Relaxed structures: Pb(111) on LaScO3(001) (orthorhombic perovskite structure)

The metal film is strained to fit the substrate, and the learned potential PET-MAD placed it. DFT then relaxed the substrate's upper half and the film's two nearest planes, with the rest of the film rigid.

The strained film alone (56 Pb atoms), relaxed in r2SCAN+rVV10:
56
Lattice="5.7757 0 0 0 24.2141 0 0 0 32.8344" pbc="T T F"
Pb 4.113 0.968 18.385
Pb 1.242 2.696 18.395
Pb 4.129 4.422 18.378
Pb 1.251 6.149 18.388
Pb 4.129 7.876 18.377
Pb 1.243 9.599 18.395
Pb 4.113 11.33 18.381
Pb 1.218 13.045 18.386
Pb 4.106 14.786 18.384
Pb 1.203 16.508 18.422
Pb 4.102 18.25 18.418
Pb 1.204 19.994 18.425
Pb 4.106 21.72 18.384
Pb 1.218 23.457 18.396
Pb 0.269 0.965 21.197
Pb 3.164 2.681 21.171
Pb 0.274 4.42 21.179
Pb 3.168 6.148 21.152
Pb 0.276 7.877 21.177
Pb 3.166 9.616 21.167
Pb 0.271 11.331 21.195
Pb 3.158 13.07 21.168
Pb 0.267 14.786 21.172
Pb 3.151 16.523 21.189
Pb 0.262 18.254 21.17
Pb 3.15 19.987 21.19
Pb 0.265 21.722 21.171
Pb 3.155 23.44 21.17
Pb 2.317 0.966 24.214
Pb 5.205 2.696 24.214
Pb 2.317 4.425 24.214
Pb 5.205 6.155 24.214
Pb 2.317 7.885 24.214
Pb 5.205 9.614 24.214
Pb 2.317 11.344 24.214
Pb 5.205 13.073 24.214
Pb 2.317 14.803 24.214
Pb 5.205 16.533 24.214
Pb 2.317 18.262 24.214
Pb 5.205 19.992 24.214
Pb 2.317 21.721 24.214
Pb 5.205 23.451 24.214
Pb 4.242 0.966 27.074
Pb 1.354 2.696 27.074
Pb 4.242 4.426 27.074
Pb 1.354 6.155 27.074
Pb 4.242 7.885 27.074
Pb 1.354 9.614 27.074
Pb 4.242 11.344 27.074
Pb 1.354 13.073 27.074
Pb 4.242 14.803 27.074
Pb 1.354 16.533 27.074
Pb 4.242 18.262 27.074
Pb 1.354 19.992 27.074
Pb 4.242 21.721 27.074
Pb 1.354 23.451 27.074

The substrate's slab alone (24 La, 72 O and 24 Sc atoms), relaxed in r2SCAN+rVV10:
120
Lattice="5.7757 0 0 0 24.2141 0 0 0 32.8344" pbc="T T F"
O 3.713 4.114 5.5
O 3.713 8.003 5.502
O 3.713 12.186 5.5
O 3.713 16.075 5.502
O 3.713 20.257 5.5
O 3.713 24.146 5.502
O 0.271 2.022 5.806
O 0.271 10.094 5.806
O 0.271 18.165 5.806
La 2.684 2.023 6.149
La 2.684 10.095 6.149
La 2.684 18.166 6.149
La 2.697 6.058 6.321
La 2.697 14.129 6.321
La 2.697 22.2 6.321
Sc 5.529 0.083 6.372
Sc 5.529 3.96 6.371
Sc 5.529 8.155 6.372
Sc 5.529 12.032 6.371
Sc 5.529 16.226 6.372
Sc 5.529 20.103 6.371
O 0.149 6.058 6.531
O 0.149 14.13 6.531
O 0.149 22.201 6.531
O 1.63 0.295 7.516
O 1.631 3.757 7.514
O 1.63 8.366 7.516
O 1.631 11.828 7.514
O 1.63 16.438 7.516
O 1.631 19.899 7.514
O 4.667 0.357 8.128
O 4.666 3.684 8.126
O 4.667 8.428 8.128
O 4.666 11.755 8.126
O 4.667 16.499 8.128
O 4.666 19.826 8.126
O 3.124 6.056 8.607
O 3.124 14.128 8.607
O 3.124 22.199 8.607
Sc 2.877 -0.001 9.166
La 0.253 2.021 9.157
Sc 2.877 4.042 9.165
La 5.584 6.056 9.18
Sc 2.877 8.07 9.166
La 0.253 10.093 9.157
Sc 2.877 12.114 9.165
La 5.584 14.127 9.18
Sc 2.877 16.142 9.166
La 0.253 18.164 9.157
Sc 2.877 20.185 9.165
La 5.584 22.198 9.18
O 2.703 2.02 9.693
O 2.703 10.092 9.693
O 2.703 18.163 9.693
O 1.18 4.453 10.339
O 1.18 7.654 10.339
O 1.18 12.525 10.339
O 1.18 15.725 10.339
O 1.18 20.596 10.339
O 1.18 23.797 10.339
O 4.077 4.5 10.844
O 4.076 7.611 10.845
O 4.077 12.572 10.844
O 4.076 15.682 10.845
O 4.077 20.643 10.844
O 4.076 23.754 10.845
O 5.572 2.019 11.5
O 5.572 10.091 11.5
O 5.572 18.162 11.5
Sc 5.756 4.046 12.024
La 2.694 6.055 12.012
Sc 5.756 8.064 12.024
Sc 5.756 12.118 12.024
La 2.694 14.127 12.012
Sc 5.756 16.136 12.024
Sc 5.756 20.189 12.024
La 2.694 22.198 12.012
Sc 5.756 24.207 12.024
La 3.129 2.02 12.051
La 3.129 10.092 12.051
La 3.129 18.163 12.051
O 0.239 6.055 12.599
O 0.239 14.127 12.599
O 0.239 22.198 12.599
O 1.762 0.365 13.073
O 1.761 3.674 13.074
O 1.762 8.436 13.073
O 1.761 11.745 13.074
O 1.762 16.507 13.073
O 1.761 19.817 13.074
O 4.498 0.292 13.664
O 4.497 3.746 13.662
O 4.498 8.363 13.664
O 4.497 11.817 13.662
O 4.498 16.434 13.664
O 4.497 19.888 13.662
O 3.03 6.055 14.688
O 3.03 14.126 14.688
O 3.03 22.198 14.688
Sc 2.63 0.08 14.826
Sc 2.63 3.959 14.826
Sc 2.63 8.152 14.826
Sc 2.63 12.03 14.826
Sc 2.63 16.223 14.826
Sc 2.63 20.102 14.826
La 5.578 6.056 14.879
La 5.578 14.127 14.879
La 5.578 22.198 14.879
La 5.567 2.019 15.023
La 5.567 10.091 15.023
La 5.567 18.162 15.023
O 3.154 2.019 15.383
O 3.154 10.091 15.382
O 3.154 18.162 15.382
O 0.811 4.107 15.689
O 0.812 8.003 15.69
O 0.811 12.178 15.689
O 0.812 16.075 15.69
O 0.811 20.25 15.689
O 0.812 24.146 15.69

The strained film alone (56 Pb atoms), relaxed in r2SCAN+rVV10:
56
Lattice="5.7757 0 0 0 24.2141 0 0 0 32.8344" pbc="T T F"
Pb 3.962 1.007 17.812
Pb 1.074 2.736 17.812
Pb 3.962 4.466 17.812
Pb 1.074 6.196 17.812
Pb 3.962 7.925 17.812
Pb 1.074 9.655 17.812
Pb 3.962 11.384 17.812
Pb 1.074 13.114 17.812
Pb 3.962 14.844 17.812
Pb 1.074 16.573 17.812
Pb 3.962 18.303 17.812
Pb 1.074 20.032 17.812
Pb 3.962 21.762 17.812
Pb 1.074 23.491 17.812
Pb 0.098 1.002 20.613
Pb 2.986 2.731 20.613
Pb 0.098 4.461 20.613
Pb 2.986 6.191 20.613
Pb 0.098 7.92 20.613
Pb 2.986 9.65 20.613
Pb 0.098 11.379 20.613
Pb 2.986 13.109 20.613
Pb 0.098 14.838 20.613
Pb 2.986 16.568 20.613
Pb 0.098 18.298 20.613
Pb 2.986 20.027 20.613
Pb 0.098 21.757 20.613
Pb 2.986 23.486 20.613
Pb 2.098 1.004 23.684
Pb 4.986 2.733 23.684
Pb 2.098 4.463 23.684
Pb 4.986 6.193 23.684
Pb 2.098 7.922 23.684
Pb 4.986 9.652 23.684
Pb 2.098 11.381 23.684
Pb 4.986 13.111 23.684
Pb 2.098 14.841 23.684
Pb 4.986 16.57 23.684
Pb 2.098 18.3 23.684
Pb 4.986 20.029 23.684
Pb 2.098 21.759 23.684
Pb 4.986 23.488 23.684
Pb 4.023 1.004 26.545
Pb 1.135 2.734 26.545
Pb 4.023 4.463 26.545
Pb 1.135 6.193 26.545
Pb 4.023 7.922 26.545
Pb 1.135 9.652 26.545
Pb 4.023 11.381 26.545
Pb 1.135 13.111 26.545
Pb 4.023 14.841 26.545
Pb 1.135 16.57 26.545
Pb 4.023 18.3 26.545
Pb 1.135 20.029 26.545
Pb 4.023 21.759 26.545
Pb 1.135 23.488 26.545
